Relaxed structures: In0.3125Al0.6875N/Al0.1875Ga0.8125N on GaN(0001)

Each layer is strained to the substrate's lattice, and an alloy is one quasirandom cell.

A superlattice of the two layers (Al21Ga18In9N48), relaxed in r2SCAN:
96
Lattice="6.364 0 0 -3.182 5.5114 0 0 0 31.2517" pbc="T T T"
N 3.192 3.521 0.508
N -0.017 3.668 0.494
N 1.713 0.978 0.58
N 4.646 0.996 0.623
Al 3.16 1.856 1.285
In 1.606 4.565 1.349
In 0.016 1.839 1.407
In -1.61 4.581 1.396
N 3.042 1.928 3.231
N 1.592 4.439 3.481
N 0.122 1.916 3.554
N -1.6 4.583 3.56
Al 1.63 0.93 4.048
In 4.709 0.93 4.069
Al 3.166 3.646 4.081
Al 0.008 3.695 4.119
N 1.757 0.853 5.929
N 3.186 3.655 6.016
N 0.015 3.821 5.991
N 4.654 0.846 6.171
Al -1.577 4.603 6.607
In 0.051 1.835 6.674
Al 3.178 1.834 6.677
Al 1.595 4.579 6.676
N -1.606 4.603 8.526
N 3.159 1.84 8.557
N 1.594 4.583 8.579
N -0.004 1.823 8.787
Al 1.614 0.909 9.208
Al 4.729 0.915 9.198
Al -0.016 3.696 9.161
Al 3.183 3.661 9.153
N 3.193 3.538 11.031
N -0.029 3.718 10.983
N 1.723 0.967 11.068
N 4.624 0.987 11.088
In 0.006 1.85 11.827
Al 3.157 1.854 11.784
In -1.611 4.597 11.938
In 1.598 4.578 11.873
N 3.041 1.928 13.734
N 0.119 1.923 13.975
N 1.583 4.458 14.006
N -1.594 4.603 14.094
Al 1.605 0.961 14.561
In 4.727 0.958 14.579
Al 3.165 3.649 14.562
Al 0.006 3.671 14.617
N 1.614 0.973 16.48
N 0.006 3.633 16.499
N 3.186 3.608 16.458
N 4.772 0.96 16.696
Al 0.025 1.843 17.137
Ga -1.594 4.594 17.095
Ga 1.605 4.566 17.148
Al 3.174 1.845 17.171
N 0.021 1.843 19.014
N 3.175 1.887 19.048
N -1.626 4.575 19.053
N 1.634 4.564 19.088
Ga 4.781 0.927 19.649
Ga 1.596 0.92 19.675
Ga 0.001 3.673 19.673
Al 3.189 3.672 19.68
N 1.594 0.918 21.614
N 4.778 0.921 21.598
N 0 3.675 21.614
N 3.189 3.675 21.566
Ga 0.001 1.837 22.241
Ga 3.188 1.842 22.228
Ga -1.593 4.591 22.241
Ga 1.6 4.593 22.228
N 0 1.837 24.183
N 3.183 1.837 24.172
N -1.591 4.594 24.188
N 1.592 4.595 24.178
Ga 1.593 0.923 24.817
Ga 4.772 0.921 24.817
Ga 0.002 3.673 24.818
Ga 3.181 3.672 24.809
N 3.178 3.632 26.747
N 1.59 0.958 26.771
N 4.77 0.957 26.77
N 0 3.635 26.769
Al -0.003 1.827 27.357
Al 3.181 1.835 27.35
Ga -1.601 4.595 27.362
Ga 1.597 4.597 27.373
N -0.006 1.818 29.243
N 3.181 1.871 29.229
N -1.639 4.577 29.304
N 1.632 4.581 29.322
Ga 1.604 0.927 29.898
Ga 4.752 0.935 29.919
Al 3.184 3.646 29.893
Ga -0.008 3.665 29.859

A superlattice of the two layers (Al21Ga20In7N48), relaxed in r2SCAN:
96
Lattice="6.364 0 0 -3.182 5.5114 0 0 0 31.2517" pbc="T T T"
N 0.134 1.91 0.74
N 3.061 1.923 0.69
N 1.607 4.437 0.687
N -1.595 4.585 0.761
Al 1.617 0.916 1.333
Al 0.017 3.691 1.339
In 4.762 0.906 1.355
Al 3.176 3.668 1.368
N 1.73 0.845 3.223
N 0.012 3.821 3.238
N 3.182 3.671 3.311
N 4.655 0.844 3.463
Al -1.577 4.6 3.904
In 0.041 1.847 3.979
Al 3.168 1.83 3.953
Al 1.586 4.579 3.97
N -1.601 4.595 5.836
N 3.156 1.833 5.853
N 1.585 4.577 5.886
N -0.006 1.82 6.097
Al 1.611 0.905 6.523
Al 4.726 0.912 6.511
Al -0.017 3.687 6.487
Al 3.18 3.653 6.457
N 3.191 3.531 8.341
N -0.027 3.706 8.316
N 1.718 0.966 8.397
N 4.629 0.986 8.415
Al 3.158 1.853 9.111
In 0.005 1.846 9.191
In 1.603 4.573 9.199
In -1.618 4.587 9.261
N 3.046 1.934 11.075
N 1.595 4.451 11.335
N 0.123 1.924 11.368
N -1.601 4.592 11.421
Al 1.629 0.943 11.902
In 4.716 0.943 11.93
Al 3.166 3.65 11.937
Al 0.01 3.698 11.968
N 1.754 0.863 13.8
N 0.014 3.826 13.845
N 3.187 3.658 13.881
N 4.653 0.852 14.043
In 0.049 1.849 14.549
Al -1.575 4.605 14.474
Al 1.593 4.579 14.54
Al 3.177 1.842 14.561
N -1.629 4.578 16.409
N 3.164 1.882 16.463
N 1.623 4.557 16.451
N 0.002 1.839 16.653
Ga 4.746 0.901 17.121
Ga -0.009 3.703 17.14
Al 3.184 3.678 17.089
Ga 1.608 0.899 17.15
N 3.186 3.679 19.001
N 1.602 0.909 19.094
N 4.76 0.911 19.076
N -0.004 3.691 19.09
Ga -0.004 1.836 19.693
Ga 3.184 1.848 19.708
Ga -1.602 4.588 19.725
Ga 1.601 4.59 19.712
N 0 1.836 21.656
N 3.184 1.842 21.661
N -1.595 4.593 21.68
N 1.597 4.594 21.67
Ga 1.592 0.926 22.31
Ga 4.774 0.924 22.31
Ga 0.003 3.671 22.303
Ga 3.181 3.671 22.316
N 1.595 0.961 24.28
N 4.773 0.959 24.279
N 0.004 3.635 24.261
N 3.182 3.632 24.264
Al 0.001 1.835 24.867
Al 3.186 1.836 24.878
Ga -1.59 4.593 24.871
Ga 1.594 4.595 24.882
N 0.001 1.834 26.761
N 3.188 1.874 26.781
N -1.621 4.573 26.821
N 1.628 4.576 26.838
Ga 1.595 0.92 27.42
Ga 4.778 0.925 27.445
Ga -0.001 3.668 27.429
Al 3.19 3.669 27.417
N 3.197 3.675 29.307
N 1.595 0.911 29.373
N 4.782 0.922 29.419
N -0.004 3.673 29.378
Ga 0.027 1.848 30.034
Ga 3.169 1.86 30.002
Ga -1.598 4.584 30.028
Ga 1.608 4.563 29.997
